Relaxed surfaces of CaSiP2 (P41212)

Miller indices refer to the conventional cell with roughly a = 7.2 Å, c = 26.3 Å. A slab's termination, or an adsorbate's site, needn't be the most stable one. Unless it was free, the lattice is the bulk crystal's, which may come from another functional.

A (001) slab (16 Ca, 32 P and 16 Si atoms), relaxed in r2SCAN:
64
Lattice="7.1848 0 0 0 7.1848 0 0 0 39.8553" pbc="T T F"
P 0.956 6.82 7.41
P 4.448 6.777 7.448
Ca 4.463 2.421 8.544
Ca 0.942 2.348 8.656
Si 6.313 6.46 8.658
Si 2.68 6.472 8.813
P 6.261 4.44 9.732
P 2.745 4.477 9.97
P 6.22 0.944 10.175
P 2.794 0.935 10.404
Si 0.827 4.508 11.174
Si 0.841 0.892 11.474
Ca 4.69 6.213 11.701
Ca 4.747 2.696 11.971
P 0.532 2.787 12.648
P 0.467 6.197 12.652
P 4.113 0.823 14.096
P 4.066 4.531 14.073
Ca 1.103 0.875 14.833
Ca 1.119 4.509 14.976
Si 4.418 2.687 15.333
Si 4.42 6.258 15.492
P 6.367 2.627 16.425
P 2.623 2.61 16.649
P 6.347 6.329 16.653
P 2.645 6.359 16.873
Si 6.273 4.399 17.812
Si 2.702 4.41 17.962
Ca 4.516 1.102 18.334
Ca 0.883 1.091 18.453
P 0.848 4.09 19.202
P 4.536 4.055 19.226
P 6.242 0.463 20.63
P 2.744 0.497 20.653
Ca 2.71 4.683 21.402
Ca 6.261 4.695 21.521
Si 0.89 0.817 21.893
Si 4.504 0.806 22.043
P 0.947 2.767 22.982
P 4.431 2.737 23.202
P 0.969 6.203 23.206
P 4.411 6.22 23.431
Si 6.357 2.666 24.363
Si 6.359 6.28 24.522
Ca 2.474 0.917 24.879
Ca 2.489 4.467 25.022
P 6.711 0.938 25.782
P 6.664 4.416 25.759
P 3.126 2.604 27.203
P 3.06 6.38 27.207
Ca 6.03 6.288 27.884
Ca 6.087 2.621 28.154
Si 2.752 4.485 28.381
Si 2.765 0.915 28.682
P 0.798 4.528 29.452
P 4.557 4.536 29.681
P 0.847 0.885 29.885
P 4.516 0.847 30.123
Si 0.913 2.88 31.043
Si 4.464 2.868 31.198
Ca 2.65 5.941 31.199
Ca 6.314 6.014 31.311
P 2.636 3.227 32.445
P 6.329 3.185 32.408

A (103) slab (32 Ca, 64 P and 32 Si atoms), relaxed in r2SCAN with the first 52 atoms held:
128
Lattice="7.1848 0 0 0 33.9579 0 0 0 27.7792" pbc="T T F"
Si 0.831 23.766 11.662
Si 4.483 32.208 11.72
Si 0.912 32.319 11.82
Si 2.768 1.337 11.863
Si 2.68 26.768 11.909
Si 6.294 26.888 11.999
Ca 1.118 18.712 12.203
P 0.517 21.629 12.307
P 2.641 16.063 12.428
P 2.779 24.573 12.403
P 6.345 16.249 12.547
P 6.217 24.731 12.555
P 4.072 19.389 12.784
Ca 4.701 22.229 12.753
Ca 0.883 13.615 12.905
Ca 4.516 13.704 12.989
P 4.44 27.648 13.03
Si 6.353 5.637 13.062
P 0.943 27.642 13.073
Si 4.417 17.194 13.229
Ca 6.067 0.626 13.552
P 6.705 3.496 13.676
P 4.406 6.521 13.71
Ca 6.261 8.96 13.741
P 0.968 6.701 13.836
Ca 2.709 9.06 13.812
P 4.56 32.081 13.943
Ca 6.302 29.721 13.967
Ca 2.669 29.822 14.038
P 3.113 1.327 14.103
P 0.814 32.261 14.07
Ca 2.475 4.198 14.228
Si 0.824 21.587 14.55
P 0.847 11.134 14.75
P 4.535 11.139 14.706
Si 2.761 33.144 14.717
Ca 0.924 25.077 14.79
Ca 4.476 25.167 14.874
Ca 1.109 16.553 15.026
P 0.48 19.392 14.995
P 2.625 14.05 15.224
P 2.753 22.532 15.232
P 6.371 14.209 15.376
P 6.234 22.718 15.351
P 4.11 17.152 15.472
Ca 4.71 20.069 15.576
Si 2.702 11.893 15.781
Si 6.36 3.486 15.916
Si 6.272 12.013 15.87
Si 4.505 6.462 15.959
Si 0.891 6.573 16.059
Si 4.424 15.016 16.117
P 6.769 7.933 8.003
Si 6.394 10.05 8.018
P 4.462 11.077 8.186
P 0.967 11.323 8.26
Ca 2.426 8.915 8.657
Ca 6.273 13.404 8.938
Ca 2.735 13.515 8.921
Si 0.842 25.96 9.119
P 4.56 15.526 9.309
P 0.872 15.472 9.427
P 0.482 23.825 9.428
P 2.705 18.581 9.531
Ca 1.361 21.037 9.544
P 2.756 26.962 9.646
P 6.217 27.094 9.72
P 6.412 18.811 9.765
P 4.147 21.723 9.984
Ca 4.702 24.457 9.97
Si 2.729 16.487 10.22
Si 6.395 7.827 10.256
Si 6.297 16.635 10.298
Ca 0.917 29.057 10.365
Ca 4.472 29.122 10.373
Si 4.511 10.793 10.476
Si 0.88 10.962 10.565
Si 4.437 19.614 10.555
P 6.659 5.69 10.815
P 4.511 0.291 10.862
Ca 5.854 2.858 10.932
P 4.403 8.623 10.969
P 0.819 0.483 11.072
P 2.654 31.051 11.114
P 6.332 31.053 11.136
P 0.97 8.852 11.231
P 2.754 11.93 11.35
P 3.059 3.459 11.354
Ca 2.476 6.123 11.404
P 6.224 11.923 11.413
P 6.651 1.364 16.425
P 2.631 26.859 16.366
P 6.347 26.852 16.429
Ca 6.069 32.658 16.375
P 4.563 29.929 16.548
P 2.739 7.729 16.643
P 4.412 4.341 16.707
P 6.246 7.73 16.665
Ca 2.262 1.966 16.848
P 0.811 30.158 16.811
P 0.918 4.533 16.917
P 3.066 33.091 16.964
Si 0.845 19.167 17.224
Si 4.472 27.82 17.214
Si 0.919 27.989 17.303
Ca 0.88 9.66 17.406
Ca 4.509 9.724 17.415
Si 2.705 22.147 17.481
Si 2.803 30.954 17.523
Si 6.322 22.294 17.559
Ca 1.109 14.325 17.809
P 0.554 17.059 17.795
P 2.82 19.971 18.014
P 2.625 11.687 18.059
P 6.349 11.819 18.133
Ca 4.953 17.744 18.235
P 6.297 20.2 18.248
P 4.075 14.956 18.351
P 4.464 23.309 18.352
P 0.967 23.255 18.47
Si 4.434 12.821 18.66
Ca 2.68 25.377 18.841
Ca 6.327 25.267 18.858
Ca 6.019 29.866 19.122
P 4.56 27.459 19.52
P 0.869 27.705 19.593
Si 2.802 28.731 19.761
P 3.177 30.848 19.776

A (102) slab (32 Ca, 64 P and 32 Si atoms), relaxed in r2SCAN with the first 49 atoms held:
128
Lattice="7.1848 0 0 0 29.9171 0 0 0 28.278" pbc="T T F"
P 0.814 9.518 11.771
P 0.517 28.661 12.012
Ca 6.302 7.003 12.141
Si 4.505 17.886 12.114
Ca 2.669 7.115 12.193
Si 2.761 10.506 12.244
Si 0.891 18.014 12.191
Ca 4.701 29.333 12.339
P 2.745 19.254 12.512
P 6.242 19.292 12.491
Ca 1.118 25.775 12.451
Si 6.36 14.954 12.623
P 4.072 26.549 12.897
P 4.432 15.939 13.246
P 2.641 23.214 13.164
P 6.345 23.418 13.246
P 0.951 16.119 13.374
P 6.668 12.888 13.499
Si 4.417 24.474 13.741
Ca 0.924 2.593 13.812
Ca 4.476 2.696 13.878
Ca 2.483 13.526 13.889
Ca 6.076 10.067 14.076
Ca 0.883 20.896 14.087
Ca 4.516 21 14.153
Si 0.824 29.036 14.224
P 3.075 10.704 14.466
P 4.543 7.474 14.591
P 2.753 0.174 14.719
P 0.84 7.653 14.719
P 6.234 0.379 14.801
P 0.48 26.961 15.068
Si 2.768 8.639 15.342
P 2.649 4.301 15.474
P 6.337 4.339 15.453
Ca 4.71 27.734 15.514
Ca 1.109 24.177 15.626
Si 6.353 13.087 15.721
Si 4.483 5.579 15.774
Ca 6.261 16.477 15.772
Ca 2.709 16.589 15.824
Si 0.912 5.707 15.851
P 4.11 24.849 15.953
P 4.406 14.075 16.194
P 0.968 14.275 16.285
P 4.535 18.798 16.316
P 2.625 21.754 16.285
P 0.847 18.801 16.36
P 6.371 21.939 16.405
P 4.551 11.017 8.221
P 2.782 3.475 8.306
P 6.179 3.619 8.315
Si 0.846 2.465 8.502
P 0.774 11.207 8.521
Ca 0.898 5.744 8.604
P 0.466 0.358 8.732
Ca 4.459 5.825 8.706
P 2.631 7.863 8.976
P 6.312 7.899 9.018
Ca 4.673 1.058 9.173
Si 2.754 11.593 9.261
Si 4.452 9.141 9.386
Ca 1.392 27.563 9.431
Si 0.903 9.225 9.53
P 4.157 28.331 9.709
P 4.4 17.558 9.816
P 0.997 17.771 9.848
Ca 6.293 20.024 9.823
P 2.727 25.158 9.838
Si 6.353 16.61 9.892
Ca 2.725 20.148 9.854
P 6.41 25.432 10.011
P 4.568 22.148 10.144
P 0.874 22.132 10.241
P 6.754 14.571 10.415
Si 2.65 3.647 10.594
Si 6.289 3.779 10.608
Ca 6.037 11.766 10.714
Si 4.449 26.374 10.673
Ca 2.462 15.42 10.833
Si 2.735 23.225 10.904
Si 6.303 23.396 10.949
Si 0.798 0.685 10.964
P 3.147 12.545 11.227
P 4.434 4.82 11.408
P 0.921 4.885 11.371
P 2.745 1.661 11.54
P 6.202 1.852 11.649
P 4.54 9.307 11.618
P 6.71 11.1 16.632
Si 2.712 0.228 17.025
Si 4.414 22.9 16.988
Si 6.327 0.401 17.069
Ca 6.161 8.304 17.201
Ca 2.444 11.802 17.156
Si 2.707 19.794 17.24
Si 6.262 19.929 17.268
Si 0.859 27.128 17.29
P 3.098 8.975 17.526
P 4.462 1.483 17.727
P 0.98 1.458 17.832
P 4.552 5.845 18.043
P 2.813 28.091 17.964
Ca 6.322 3.521 18.099
P 0.824 5.989 18.13
P 6.323 28.363 18.125
Ca 2.688 3.674 18.202
P 0.57 25.167 18.254
Si 4.474 14.27 18.454
Si 0.894 14.425 18.526
Ca 4.999 25.945 18.545
Si 2.745 7.048 18.703
Ca 1.101 22.513 18.767
Si 6.36 11.429 18.869
P 2.738 15.691 18.886
P 6.227 15.673 18.916
Ca 0.872 17.71 19.144
Ca 4.509 17.809 19.184
P 4.086 23.196 19.221
Si 4.451 21.076 19.365
P 4.386 12.322 19.494
P 2.601 19.911 19.523
P 6.384 20.048 19.549
P 0.937 12.577 19.688
P 6.687 9.483 19.787
Ca 2.314 10.004 20.183
Ca 5.678 7.094 20.415
P 2.905 7.292 20.847

A (102) slab (32 Ca, 64 P and 32 Si atoms), relaxed in r2SCAN with the first 49 atoms held:
128
Lattice="7.1848 0 0 0 29.9171 0 0 0 28.278" pbc="T T F"
P 0.814 9.518 11.771
P 0.517 28.661 12.012
Ca 6.302 7.003 12.141
Si 4.505 17.886 12.114
Ca 2.669 7.115 12.193
Si 2.761 10.506 12.244
Si 0.891 18.014 12.191
Ca 4.701 29.333 12.339
P 2.745 19.254 12.512
P 6.242 19.292 12.491
Ca 1.118 25.775 12.451
Si 6.36 14.954 12.623
P 4.072 26.549 12.897
P 4.432 15.939 13.246
P 2.641 23.214 13.164
P 6.345 23.418 13.246
P 0.951 16.119 13.374
P 6.668 12.888 13.499
Si 4.417 24.474 13.741
Ca 0.924 2.593 13.812
Ca 4.476 2.696 13.878
Ca 2.483 13.526 13.889
Ca 6.076 10.067 14.076
Ca 0.883 20.896 14.087
Ca 4.516 21 14.153
Si 0.824 29.036 14.224
P 3.075 10.704 14.466
P 4.543 7.474 14.591
P 2.753 0.174 14.719
P 0.84 7.653 14.719
P 6.234 0.379 14.801
P 0.48 26.961 15.068
Si 2.768 8.639 15.342
P 2.649 4.301 15.474
P 6.337 4.339 15.453
Ca 4.71 27.734 15.514
Ca 1.109 24.177 15.626
Si 6.353 13.087 15.721
Si 4.483 5.579 15.774
Ca 6.261 16.477 15.772
Ca 2.709 16.589 15.824
Si 0.912 5.707 15.851
P 4.11 24.849 15.953
P 4.406 14.075 16.194
P 0.968 14.275 16.285
P 4.535 18.798 16.316
P 2.625 21.754 16.285
P 0.847 18.801 16.36
P 6.371 21.939 16.405
Si 0.836 2.409 8.2
P 4.552 11.002 8.224
P 2.762 3.46 8.335
P 6.189 3.616 8.33
P 0.772 11.192 8.515
Ca 0.901 5.723 8.616
P 0.459 0.35 8.74
Ca 4.458 5.799 8.671
P 2.634 7.846 8.99
P 6.311 7.881 9.027
Ca 4.678 1.054 9.162
Si 2.752 11.581 9.259
Si 4.455 9.127 9.393
Ca 1.356 27.547 9.413
Si 0.903 9.213 9.53
P 4.134 28.332 9.715
P 4.4 17.559 9.814
P 0.998 17.772 9.846
Ca 6.293 20.031 9.822
Si 6.354 16.609 9.875
Ca 2.724 20.157 9.852
P 2.715 25.168 9.855
P 6.421 25.452 10.048
P 4.568 22.154 10.145
P 0.872 22.138 10.24
P 6.754 14.572 10.414
Si 2.668 3.645 10.615
Si 6.278 3.773 10.617
Ca 6.037 11.765 10.71
Si 4.443 26.366 10.664
Ca 2.46 15.419 10.83
Si 2.733 23.232 10.902
Si 6.303 23.405 10.948
Si 0.81 0.679 10.965
P 3.145 12.542 11.223
P 4.438 4.836 11.43
P 0.92 4.867 11.396
P 2.751 1.655 11.549
P 6.208 1.84 11.645
P 4.543 9.307 11.624
P 6.707 11.101 16.634
Si 2.711 0.218 17.026
Si 4.417 22.904 16.984
Si 6.325 0.392 17.071
Ca 6.155 8.308 17.196
Ca 2.44 11.807 17.155
Si 2.699 19.796 17.247
Si 6.272 19.93 17.269
Si 0.854 27.137 17.298
P 3.104 8.976 17.525
P 4.46 1.477 17.727
P 0.979 1.449 17.832
P 2.827 28.069 17.924
P 4.553 5.842 18.043
Ca 6.322 3.51 18.097
P 0.825 5.988 18.135
P 6.308 28.349 18.106
Ca 2.689 3.664 18.2
P 0.548 25.169 18.25
Si 4.471 14.281 18.456
Si 0.894 14.436 18.527
Ca 4.957 25.952 18.565
Si 2.749 7.05 18.7
Ca 1.103 22.505 18.781
Si 6.357 11.441 18.87
P 2.735 15.705 18.884
P 6.227 15.684 18.913
Ca 0.868 17.742 19.204
Ca 4.509 17.831 19.191
P 4.07 23.204 19.205
P 4.38 12.327 19.489
P 2.611 19.916 19.519
P 6.355 20.069 19.537
P 0.932 12.583 19.687
P 6.7 9.487 19.781
Si 4.434 21.136 19.775
Ca 2.337 10.024 20.186
Ca 5.702 7.088 20.402
P 2.924 7.305 20.843

A (100) slab (32 Ca, 64 P and 32 Si atoms), relaxed in r2SCAN with the first 64 atoms held:
128
Lattice="7.1848 0 0 0 26.2402 0 0 0 31.3548" pbc="T T F"
Ca 0.924 8.246 12.764
Ca 4.476 8.368 12.772
P 2.625 0 12.914
P 6.371 0.219 12.93
P 3.113 15.698 12.938
Si 4.424 1.313 12.991
P 0.517 4.005 13.034
Ca 4.701 4.752 12.998
Si 4.483 11.807 13.05
Ca 6.067 14.806 12.957
Si 6.36 18.517 12.969
P 4.432 19.68 13.042
Si 0.912 11.957 13.057
P 0.951 19.899 13.068
P 2.649 10.543 13.401
P 6.337 10.566 13.364
P 0.847 23.686 14.398
P 4.535 23.663 14.361
P 2.753 6.56 14.721
P 6.234 6.779 14.695
P 6.668 17.126 14.729
Si 2.702 24.927 14.713
Si 6.272 25.077 14.706
Ca 1.118 1.686 14.805
P 4.072 2.578 14.824
Si 0.824 5.397 14.794
P 4.56 13.12 14.849
P 0.814 13.339 14.832
Si 2.761 14.433 14.772
Ca 2.483 17.872 14.764
Ca 6.261 21.366 14.999
Ca 2.709 21.488 14.99
Ca 6.302 11.312 16.365
Ca 2.669 11.435 16.356
P 0.48 3.982 16.531
Ca 4.71 4.875 16.55
P 4.406 19.461 16.523
P 0.968 19.68 16.506
P 6.345 0 16.634
Si 4.417 1.163 16.561
Si 2.68 7.723 16.649
Si 6.294 7.873 16.642
Ca 6.076 14.928 16.59
P 3.075 15.675 16.626
Si 6.353 18.367 16.583
P 2.641 26.021 16.66
P 0.943 9.138 16.994
P 4.44 9.115 16.956
P 2.745 22.235 17.991
P 6.242 22.258 17.954
P 4.11 2.555 18.321
P 4.543 12.901 18.287
P 0.84 13.12 18.313
Si 4.505 20.843 18.298
Si 0.891 20.993 18.305
Ca 1.109 1.808 18.357
Si 0.831 5.247 18.364
P 2.779 6.341 18.425
P 6.217 6.56 18.441
Si 2.768 14.283 18.386
P 6.705 17.103 18.417
Ca 2.475 17.995 18.397
Ca 0.883 24.432 18.583
Ca 4.516 24.555 18.591
P 6.202 6.627 7.46
P 2.828 6.328 7.635
Si 0.838 5.653 8.106
P 1.056 19.766 9.215
Si 6.287 7.768 9.34
P 2.743 15.501 9.264
P 0.459 3.915 9.384
Ca 4.714 4.761 9.371
Si 2.674 7.642 9.418
P 4.445 19.431 9.35
Ca 5.45 15.316 9.482
P 0.93 9.092 9.573
P 4.442 9.06 9.611
Si 6.432 18.816 9.842
Ca 2.65 11.141 10.233
Ca 6.3 10.98 10.399
Ca 2.517 17.908 10.95
P 6.252 22.327 10.988
P 4.5 13.01 11.11
P 0.808 13.154 11.143
Si 2.693 14.431 11.119
Si 4.539 20.862 11.094
Si 0.899 20.992 11.077
P 2.765 22.267 11.055
P 4.223 2.53 11.177
Si 0.799 5.265 11.194
P 6.782 17.092 11.232
Ca 1.459 2.051 11.256
P 2.742 6.397 11.288
P 6.202 6.609 11.255
Ca 0.897 24.218 11.7
Ca 4.529 24.43 11.677
Ca 0.936 8.37 19.678
Ca 4.489 8.583 19.655
P 6.334 0.163 20.067
Ca 5.051 4.509 20.098
P 3.19 15.708 20.123
P 2.609 26.191 20.1
Si 4.391 1.295 20.161
P 0.63 4.03 20.178
Si 6.285 18.369 20.236
P 4.401 19.646 20.212
P 0.908 19.79 20.245
P 6.357 10.533 20.299
Si 4.491 11.808 20.278
Si 0.946 11.938 20.261
P 2.659 10.474 20.367
Ca 6.109 14.893 20.405
Ca 2.707 21.82 20.956
Ca 6.242 21.66 21.122
Si 2.84 13.984 21.513
P 0.849 23.74 21.744
P 4.522 23.708 21.782
Ca 1.857 17.484 21.873
Si 6.267 25.159 21.937
Ca 1.121 1.799 21.984
P 4.051 2.645 21.97
P 0.852 13.369 22.004
Si 2.695 25.032 22.015
P 4.648 13.034 22.14
P 6.335 17.299 22.091
Si 4.43 0.907 23.249
P 6.421 0.232 23.72
P 2.609 26.173 23.894
